Relaxed surfaces of ScPt2Zr2 (I4/mmm)

Miller indices refer to the conventional cell with roughly a = 3.3 Å, c = 17.1 Å. A slab's termination, or an adsorbate's site, needn't be the most stable one. Unless it was free, the lattice is the bulk crystal's, which may come from another functional.

A (105) slab (12 Pt, 6 Sc and 12 Zr atoms), relaxed in PBEsol:
30
Lattice="3.352 0 0 -1.676 11.7444 0 0 0 26.947" pbc="T T F"
Zr 0 2.038 7.508
Sc 1.676 9.277 7.513
Zr 1.676 4.782 7.621
Pt 0 11.573 7.826
Pt 0 7.052 7.864
Pt 0 4.699 9.828
Sc 1.676 7.004 9.927
Pt 0 9.315 9.898
Zr 1.676 11.582 9.938
Zr 1.676 2.416 10.017
Pt 0 6.87 12.186
Zr 1.676 9.192 12.204
Sc 1.676 4.571 12.255
Pt 0 2.32 12.368
Zr 1.676 0.01 12.464
Zr 1.676 6.736 14.483
Pt 0 4.426 14.579
Sc 1.676 2.175 14.692
Zr 0 9.299 14.743
Pt 1.676 11.621 14.761
Zr 1.676 4.331 16.93
Zr 0 6.909 17.009
Pt 1.676 9.176 17.049
Sc 0 11.487 17.02
Pt 0 2.047 17.119
Pt 1.676 6.918 19.121
Pt 1.676 11.438 19.083
Zr 1.676 1.964 19.326
Zr 0 4.709 19.439
Sc 0 9.214 19.434

A (1 1 10) slab (16 Pt, 8 Sc and 16 Zr atoms), relaxed in PBEsol:
40
Lattice="4.7405 0 0 0 14.4276 0 0 0 24.6981" pbc="T T F"
Zr 0 1.67 7.554
Sc 0 10.453 7.646
Zr 0 4.851 7.848
Pt 0 13.324 7.795
Pt 0 7.654 7.965
Zr 2.37 14.168 8.738
Sc 2.37 8.479 8.818
Zr 2.37 2.876 9.003
Pt 2.37 11.268 8.954
Pt 2.37 5.682 9.103
Zr 0 12.337 10.221
Pt 0 3.782 10.327
Pt 0 9.577 10.294
Sc 0 6.662 10.363
Zr 0 0.974 10.46
Pt 2.37 7.625 11.544
Sc 2.37 4.74 11.64
Zr 2.37 10.388 11.553
Pt 2.37 1.988 11.699
Zr 2.37 13.481 11.769
Zr 0 8.385 12.929
Pt 0 5.451 12.999
Sc 0 2.698 13.058
Zr 0 11.478 13.145
Pt 0 14.241 13.154
Zr 2.37 6.465 14.238
Sc 2.37 0.776 14.335
Pt 2.37 3.657 14.371
Pt 2.37 12.289 14.404
Zr 2.37 9.529 14.477
Pt 0 1.757 15.595
Zr 0 4.563 15.695
Pt 0 10.598 15.744
Sc 0 13.388 15.88
Zr 0 7.698 15.96
Pt 2.37 14.212 16.733
Zr 2.37 2.588 16.85
Pt 2.37 8.542 16.903
Zr 2.37 5.769 17.144
Sc 2.37 11.414 17.052

A (219) slab (18 Pt, 9 Sc and 18 Zr atoms), relaxed in PBEsol:
45
Lattice="7.4953 0 0 -2.2486 10.6401 0 0 0 25.785" pbc="T T F"
Pt 5.182 2.725 7.846
Zr 2.799 1.657 8.003
Sc 4.555 5.76 8.346
Zr -1.495 10.003 8.711
Pt 2.316 4.091 8.901
Zr 0.034 2.404 9.077
Sc 1.464 6.759 9.227
Pt 3.855 8.273 9.201
Zr 5.201 0.296 9.522
Pt -0.779 5.032 9.944
Pt 0.737 9.253 10.159
Zr 4.493 3.237 10.291
Sc -1.495 7.621 10.656
Zr 2.209 1.25 10.912
Pt 3.662 5.838 10.924
Pt 5.067 10.292 11.179
Zr 1.477 4.195 11.431
Sc 2.994 8.506 11.74
Pt 0.832 6.82 11.998
Zr 6.723 2.242 12.062
Pt 4.543 0.466 12.276
Zr 5.975 5.208 12.572
Sc 0 9.504 12.892
Zr 3.769 3.159 13.213
Pt 5.201 7.902 13.509
Zr 3.021 6.126 13.723
Pt 1.417 1.548 13.787
Sc 4.501 10.502 14.045
Zr 0.772 4.172 14.354
Pt 2.428 8.716 14.606
Pt 6.081 2.53 14.861
Zr 0.04 7.118 14.873
Sc 3.743 0.747 15.129
Zr 5.251 5.131 15.494
Pt -0.737 9.754 15.626
Pt 3.028 3.336 15.841
Zr 4.543 8.072 16.263
Pt 5.889 0.095 16.584
Sc 0.785 1.609 16.558
Zr 2.215 5.964 16.708
Pt -0.067 4.277 16.884
Zr 1.495 9.005 17.074
Sc 5.189 2.608 17.439
Zr -0.55 6.71 17.782
Pt 4.562 5.643 17.939

A (001) slab (4 Pt, 2 Sc and 4 Zr atoms), relaxed in PBEsol with the first 4 atoms held:
10
Lattice="3.352 0 0 0 3.352 0 0 0 29.9055" pbc="T T F"
Zr 1.676 1.676 12.58
Pt 0 0 14.177
Sc 1.676 1.676 15.728
Pt 0 0 17.28
Sc 0 0 7.535
Pt 1.676 1.676 8.921
Zr 0 0 10.616
Zr 1.676 1.676 18.861
Zr 0 0 20.862
Pt 1.676 1.676 22.121

A (2 1 13) slab (44 Pt, 22 Sc and 44 Zr atoms), relaxed in PBEsol with the first 42 atoms held:
110
Lattice="12.7755 0 0 0.8795 14.9648 0 0 0 25.6646" pbc="T T F"
Sc 7.036 2.59 10.898
Sc 7.476 10.072 10.898
Pt 9.794 3.179 11.163
Pt 10.234 10.661 11.163
Zr 12.582 3.766 11.394
Zr 2.81 4.34 11.369
Zr 13.021 11.248 11.394
Zr 3.249 11.822 11.369
Pt 5.597 4.927 11.6
Pt 6.037 12.409 11.6
Sc 8.355 5.516 11.865
Sc 8.795 12.998 11.865
Pt 11.113 6.104 12.131
Pt 11.553 13.587 12.131
Zr 4.129 7.266 12.336
Zr 4.569 14.748 12.336
Zr 1.125 6.691 12.362
Zr 1.565 14.174 12.362
Pt 6.477 0.37 12.567
Pt 6.916 7.853 12.567
Sc 9.235 0.959 12.832
Sc 9.674 8.441 12.832
Pt 11.993 1.548 13.098
Pt 12.433 9.03 13.098
Zr 2.005 2.135 13.329
Zr 5.008 2.709 13.303
Zr 2.445 9.617 13.329
Zr 5.448 10.191 13.303
Pt 7.796 3.296 13.534
Pt 8.235 10.778 13.534
Sc 10.554 3.885 13.799
Sc 10.994 11.367 13.799
Pt 0.537 4.473 14.065
Pt 0.976 11.956 14.065
Zr 3.324 5.06 14.296
Zr 6.328 5.635 14.27
Zr 3.764 12.543 14.296
Zr 6.767 13.117 14.27
Pt 9.115 6.222 14.501
Pt 9.555 13.704 14.501
Sc 11.873 6.81 14.767
Sc 12.313 14.293 14.767
Zr 10.87 0.159 7.625
Zr 8.77 14.444 7.755
Pt 0.75 0.78 8.022
Sc 3.642 1.211 8.006
Sc 4.2 8.777 8.124
Pt 11.686 7.71 8.16
Pt 6.322 1.712 8.461
Zr 9.083 2.518 8.458
Zr 12.155 3.044 8.508
Pt 6.777 9.497 8.508
Zr 9.56 9.842 8.534
Zr 12.753 10.426 8.458
Sc 5.365 11.765 8.848
Pt 2.16 3.467 8.904
Sc 4.928 4.186 8.851
Pt 2.619 10.949 8.893
Zr 0.833 5.917 9.309
Pt 8.137 12.247 9.299
Zr 1.221 13.392 9.3
Pt 7.67 4.686 9.428
Zr 10.367 5.507 9.384
Zr 10.917 12.794 9.395
Pt 3.935 14.065 9.745
Pt 3.561 6.608 9.753
Sc 6.37 7.093 9.761
Sc 6.633 14.579 9.942
Pt 8.599 0.369 10.098
Pt 8.966 7.836 10.327
Zr 1.971 8.848 10.408
Zr 11.294 0.81 10.458
Zr 1.511 1.381 10.45
Zr 11.736 8.329 10.547
Pt 4.229 2.016 10.62
Pt 4.67 9.509 10.681
Pt 1.904 7.384 15.044
Pt 2.343 14.856 14.984
Zr 7.173 1.072 15.118
Zr 4.622 8.019 15.214
Zr 7.615 8.59 15.206
Zr 4.162 0.552 15.256
Pt 9.943 1.564 15.337
Pt 10.31 9.031 15.566
Sc 13.156 9.786 15.722
Sc 12.54 2.308 15.903
Pt 2.573 2.793 15.911
Pt 3.078 10.3 15.92
Pt 11.239 4.714 16.237
Zr 8.542 3.894 16.281
Zr 8.872 11.571 16.269
Zr 5.3 3.483 16.355
Zr 5.792 10.973 16.364
Pt 11.652 12.118 16.365
Sc 1.205 5.214 16.813
Pt 3.973 5.934 16.761
Sc 1.648 12.6 16.817
Pt 4.394 13.416 16.771
Zr 10.229 14.523 17.13
Zr 6.755 6.356 17.157
Zr 9.826 6.882 17.207
Pt 12.587 7.689 17.203
Zr 7.036 13.939 17.206
Pt 13.011 14.868 17.157
Sc 1.933 0.623 17.54
Pt 7.224 1.69 17.504
Pt 5.383 8.62 17.643
Sc 2.492 8.19 17.659
Zr 11.018 9.921 17.91
Zr 8.039 9.241 18.039
